Relaxed structures: Im-3 IrAs3(110) on Pm-3m BaSnO3(110)

1 cell of IrAs3(110) on 2 of BaSnO3(110), with [1-1-1] along [1-11]; the film is strained by −2.9% and −2.9% in the plane and +2.2% along its normal. The learned potential PET-MAD placed the film on the substrate, for up to three pairs of terminations. DFT then relaxed up to 6 Å on each side of the interface, with the rest of the substrate held and the rest of the film rigid, and the same atoms of each slab alone.

The interface (48 As, 14 Ba, 16 Ir, 42 O and 14 Sn atoms), relaxed in r2SCAN+rVV10:
134
Lattice="4.1233 5.8312 0 -4.1233 5.8312 0 0 0 60.48" pbc="T T F"
O -2.061 4.471 7.819
O 2.063 4.471 7.819
Ba 0.001 5.684 8.827
Ba 0.001 11.515 8.827
O 0.001 2.621 8.971
O 0.001 8.452 8.971
Sn -2.06 2.974 9.068
Sn 2.063 2.974 9.068
O -2.061 7.136 10.266
O 2.062 7.136 10.266
O -2.065 4.23 10.639
O 2.058 4.23 10.639
O -0.001 0.017 11.898
Ba -0.003 2.889 11.949
Sn -2.062 5.826 11.902
O -0.001 5.848 11.898
Sn 2.061 5.826 11.902
Ba -0.002 8.72 11.949
O -2.062 4.373 13.371
O 2.062 4.373 13.371
O -2.062 7.289 13.371
O 2.062 7.289 13.371
Ba 0 0 14.829
Sn -2.062 2.916 14.829
O 0 2.916 14.829
Sn 2.062 2.916 14.829
Ba 0 5.831 14.829
O 0 8.747 14.829
O -2.062 4.373 16.286
O 2.062 4.373 16.286
O -2.062 7.289 16.286
O 2.062 7.289 16.286
O 0 0 17.744
Ba 0 2.916 17.744
Sn -2.062 5.831 17.744
O 0 5.831 17.744
Sn 2.062 5.831 17.744
Ba 0 8.747 17.744
O -2.062 4.373 19.202
O 2.062 4.373 19.202
O -2.062 7.289 19.202
O 2.062 7.289 19.202
Ba 0 0 20.66
Sn -2.062 2.916 20.66
O 0 2.916 20.66
Sn 2.062 2.916 20.66
Ba 0 5.831 20.66
O 0 8.747 20.66
O -2.062 4.373 22.118
O 2.062 4.373 22.118
O -2.062 7.289 22.118
O 2.062 7.289 22.118
Ba 0.016 2.917 23.572
Sn -2.057 5.837 23.558
O 0.016 5.838 23.593
Sn 2.064 5.821 23.577
O 4.112 5.816 23.576
Ba -0.019 8.742 23.563
O -2.081 7.296 24.963
O -2.031 4.44 25.064
O 2.031 4.366 25.062
O 2.09 7.227 25.139
O 0.057 8.799 26.293
Ba 0.018 0.042 26.412
O -0.067 3.02 26.449
Sn -2.074 2.975 26.478
Ba 0.06 5.788 26.472
Sn -2.056 8.723 26.525
O 2.277 4.703 27.935
O -2.103 5.32 28.115
Ir -1.76 7.354 28.742
As -2.564 3.883 29.151
As -1.185 9.558 29.301
As 0.181 1.47 29.691
As 1.521 6.598 30.622
As -0.908 6.518 30.778
As 0.237 3.169 31.46
Ir -1.819 4.409 31.512
Ir 2.277 4.458 31.537
As -3.884 5.637 31.585
As 1.434 8.221 32.505
As -0.974 8.265 32.543
As 0.224 1.471 33.361
As -1.052 5.243 33.698
As 1.483 5.248 33.704
Ir -1.841 7.343 34.619
Ir 2.284 7.344 34.62
As -1.053 3.61 35.526
As 1.484 3.604 35.53
As 0.22 7.372 35.871
As -2.697 6.47 36.741
As 3.134 6.485 36.749
As 0.227 9.046 37.638
Ir -1.839 4.429 37.69
Ir 2.287 4.428 37.687
As 0.222 5.638 37.738
As -0.981 2.389 38.637
As 1.436 2.376 38.63
As 0.224 7.311 39.506
As 3.084 5.252 39.847
As -2.628 5.247 39.853
Ir -1.839 7.344 40.759
Ir 2.283 7.343 40.759
As -1.052 9.441 41.665
As 1.484 9.435 41.67
As 0.22 1.541 42.011
As -0.989 6.485 42.889
As 1.426 6.47 42.881
As 0.227 3.215 43.778
Ir -1.837 4.428 43.827
Ir 2.284 4.429 43.83
As -3.901 5.638 43.877
As -0.981 8.22 44.776
As 1.436 8.207 44.77
As 0.224 1.48 45.645
As 1.495 5.247 45.993
As -1.039 5.252 45.987
Ir -1.841 7.343 46.898
Ir 2.284 7.344 46.899
As -1.04 3.613 47.808
As 1.484 3.604 47.822
As 0.222 7.385 48.176
As -2.722 6.432 48.932
As 3.11 6.426 48.998
As 0.254 9.072 49.931
Ir 2.286 4.403 50.004
Ir -1.832 4.481 49.966
As 0.237 5.703 50.096
As 1.473 2.171 50.828
As -0.935 2.404 50.784
As 0.213 7.449 51.876
As -2.645 5.622 52.094
As 3.181 5.173 52.195
Ir 2.384 7.308 52.716

The strained slab of Im-3 IrAs3(110) alone (48 As and 16 Ir atoms), relaxed in r2SCAN+rVV10:
64
Lattice="4.1233 5.8312 0 -4.1233 5.8312 0 0 0 38.4" pbc="T T F"
Ir -1.735 7.39 7.198
As -0.969 9.529 7.709
As 1.539 9.042 7.88
As 0.239 1.395 8.076
As -0.945 6.471 9.138
As 1.467 6.699 9.132
As 0.255 3.16 9.845
Ir 2.3 4.468 9.931
Ir -1.812 4.375 9.974
As -3.852 5.628 10.013
As -1.017 8.279 10.948
As 1.408 8.267 11.025
As 0.243 1.477 11.78
As -1.017 5.263 12.145
As 1.508 5.26 12.136
Ir -1.822 7.363 13.06
Ir 2.303 7.364 13.061
As -1.034 3.63 13.967
As 1.502 3.624 13.972
As 0.238 7.392 14.313
As -2.679 6.49 15.182
As 3.153 6.505 15.191
Ir -1.821 4.449 16.132
Ir 2.305 4.448 16.128
As 0.245 9.066 16.08
As 0.241 5.658 16.179
As -0.963 2.409 17.078
As 1.455 2.396 17.072
As 0.243 7.331 17.947
As -2.61 5.267 18.295
As 3.103 5.272 18.289
Ir -1.821 7.364 19.201
Ir 2.301 7.363 19.2
As -1.034 9.461 20.107
As 1.503 9.455 20.112
As 0.238 1.561 20.452
As -0.97 6.505 21.33
As 1.444 6.49 21.322
As 0.245 3.235 22.22
Ir -1.818 4.448 22.268
Ir 2.303 4.449 22.271
As -3.882 5.658 22.319
As -0.963 8.24 23.218
As 1.455 8.227 23.211
As 0.243 1.5 24.087
As -1.02 5.272 24.428
As 1.514 5.267 24.435
Ir -1.822 7.363 25.34
Ir 2.303 7.364 25.34
As -1.021 3.633 26.25
As 1.502 3.624 26.264
As 0.241 7.405 26.617
As 3.129 6.446 27.44
As -2.704 6.452 27.373
Ir 2.304 4.423 28.446
Ir -1.814 4.501 28.408
As 0.272 9.092 28.372
As 0.255 5.723 28.538
As -0.917 2.424 29.226
As 1.492 2.191 29.27
As 0.232 7.468 30.318
As -2.627 5.642 30.536
As 3.199 5.193 30.636
Ir 2.402 7.328 31.158

The interface (48 As, 14 Ba, 16 Ir, 42 O and 14 Sn atoms), relaxed in r2SCAN+rVV10:
134
Lattice="4.1233 5.8312 0 -4.1233 5.8312 0 0 0 60.48" pbc="T T F"
O -2.061 4.471 7.766
O 2.063 4.471 7.766
Ba 0.001 5.684 8.774
Ba 0.001 11.515 8.774
O 0.001 2.621 8.918
O 0.001 8.452 8.918
Sn -2.06 2.974 9.015
Sn 2.063 2.974 9.015
O -2.061 7.136 10.213
O 2.062 7.136 10.213
O -2.065 4.23 10.586
O 2.058 4.23 10.586
O -0.001 0.017 11.845
Sn -2.062 5.826 11.849
O -0.001 5.848 11.845
Sn 2.061 5.826 11.849
Ba -0.003 2.889 11.895
Ba -0.002 8.72 11.895
O -2.062 4.373 13.318
O 2.062 4.373 13.318
O -2.062 7.289 13.318
O 2.062 7.289 13.318
Ba 0 0 14.775
Sn -2.062 2.916 14.775
O 0 2.916 14.775
Sn 2.062 2.916 14.775
Ba 0 5.831 14.775
O 0 8.747 14.775
O -2.062 4.373 16.233
O 2.062 4.373 16.233
O -2.062 7.289 16.233
O 2.062 7.289 16.233
O 0 0 17.691
Ba 0 2.916 17.691
Sn -2.062 5.831 17.691
O 0 5.831 17.691
Sn 2.062 5.831 17.691
Ba 0 8.747 17.691
O -2.062 4.373 19.149
O 2.062 4.373 19.149
O -2.062 7.289 19.149
O 2.062 7.289 19.149
Ba 0 0 20.607
Sn -2.062 2.916 20.607
O 0 2.916 20.607
Sn 2.062 2.916 20.607
Ba 0 5.831 20.607
O 0 8.747 20.607
O -2.062 4.373 22.065
O 2.062 4.373 22.065
O -2.062 7.289 22.065
O 2.062 7.289 22.065
Ba -0.016 2.907 23.528
Sn -2.072 5.819 23.513
Sn 2.063 5.829 23.517
O -0.004 5.861 23.528
Ba 0.023 8.749 23.48
O -0.004 11.647 23.51
O -2.049 4.33 24.935
O 2.021 4.363 24.994
O 2.126 7.238 25.037
O -2.14 7.235 25.061
O 0.038 8.715 26.25
Ba -0.048 5.842 26.313
Sn -1.992 8.74 26.437
Ba -0.028 11.591 26.397
O -0.062 2.944 26.544
Sn 2.033 8.747 26.5
O -2.057 4.628 27.699
O 1.842 5.613 28.007
Ir 0.858 3.581 28.615
As 2.032 7.115 29.032
As 0.37 1.342 29.255
As -1.276 4.439 29.318
As -0.914 6.676 30.017
As 0.402 10.266 30.499
As 1.9 4.383 30.553
Ir 1.152 6.524 31.38
Ir -2.984 6.554 31.492
As 0.393 8.642 32.312
As -2.146 8.62 32.352
As 3.209 6.571 32.673
As 0.323 5.68 33.522
As -2.092 5.68 33.554
As -0.879 2.415 34.433
Ir 1.179 3.629 34.485
As 3.24 4.838 34.533
Ir 1.181 9.459 34.482
As -2.087 7.419 35.432
As 0.331 7.407 35.425
As 3.242 6.511 36.301
As 0.389 4.447 36.648
As -2.144 4.452 36.642
Ir -2.946 6.543 37.554
Ir 1.179 6.543 37.554
As 0.378 2.804 38.465
As 1.965 8.64 38.461
As -0.886 6.572 38.806
As -3.803 5.669 39.676
As 2.029 5.684 39.684
Ir 1.181 3.628 40.622
As -0.879 8.246 40.573
Ir 1.179 9.46 40.625
As -0.883 4.838 40.673
As 0.331 1.576 41.565
As 2.037 7.419 41.572
As -0.881 6.511 42.44
As 1.979 4.452 42.782
As 0.389 10.278 42.788
Ir -2.945 6.543 43.694
Ir 1.177 6.543 43.694
As 1.965 2.809 44.6
As 0.378 8.635 44.605
As 3.237 6.572 44.946
As -2.095 5.684 45.824
As 0.32 5.669 45.816
As -0.879 2.415 46.713
Ir 1.179 3.629 46.765
As 3.24 4.838 46.812
Ir 1.181 9.459 46.762
As -2.072 7.424 47.697
As 0.342 7.406 47.7
As 3.255 6.512 48.569
As 0.342 4.428 48.908
As -2.161 4.458 48.921
Ir 1.189 6.497 49.808
Ir -2.93 6.587 49.812
As 2.053 8.564 50.707
As 0.437 2.898 50.79
As -0.86 6.875 51.031
As -3.93 5.591 51.786
As 1.987 5.195 51.852
As -0.889 8.568 52.709
Ir 1.219 9.543 52.651

The strained slab of Im-3 IrAs3(110) alone (48 As and 16 Ir atoms), relaxed in r2SCAN+rVV10:
64
Lattice="4.1233 5.8312 0 -4.1233 5.8312 0 0 0 38.4" pbc="T T F"
Ir 1.229 3.423 7.146
As -0.934 4.217 7.223
As 0.348 1.4 7.845
As 2.08 7.648 7.928
As -0.892 5.858 8.998
As 0.385 10.119 8.99
As 2.022 4.424 9.065
Ir -2.954 6.392 10.02
Ir 1.144 6.506 9.999
As 1.913 2.717 10.869
As 0.319 8.59 10.885
As 3.218 6.507 11.248
As 0.297 5.606 12.14
As -2.12 5.601 12.168
As -0.914 2.335 13.01
Ir 1.143 3.549 13.062
As 3.205 4.759 13.109
Ir 1.146 9.38 13.059
As -2.122 7.34 14.008
As 0.295 7.328 14.002
As 3.207 6.432 14.877
As -2.18 4.372 15.219
As 0.354 4.368 15.225
Ir -2.982 6.463 16.13
Ir 1.143 6.464 16.131
As 0.343 2.724 17.042
As 1.93 8.561 17.037
As -0.921 6.492 17.383
As -3.838 5.59 18.252
As 1.993 5.605 18.261
As -0.914 8.166 19.15
Ir 1.146 3.548 19.198
As -0.919 4.759 19.249
Ir 1.143 9.38 19.201
As 0.295 1.497 20.142
As 2.001 7.34 20.148
As -0.917 6.432 21.017
As 1.944 4.372 21.359
As 0.354 10.199 21.365
Ir -2.98 6.464 22.271
Ir 1.142 6.463 22.27
As 1.93 2.73 23.177
As 0.343 8.556 23.181
As 3.202 6.492 23.522
As -2.13 5.605 24.4
As 0.285 5.59 24.392
As -0.914 2.335 25.29
Ir 1.143 3.549 25.341
Ir 1.146 9.38 25.338
As 3.205 4.759 25.389
As -2.107 7.345 26.273
As 0.306 7.327 26.277
As 3.22 6.432 27.146
As 0.306 4.349 27.485
As -2.196 4.379 27.498
Ir 1.154 6.418 28.385
Ir -2.966 6.507 28.388
As 2.018 8.485 29.283
As 0.401 2.819 29.366
As -0.895 6.796 29.607
As 1.952 5.116 30.429
As 0.158 11.343 30.363
Ir 1.183 9.464 31.227
As -0.924 8.489 31.285
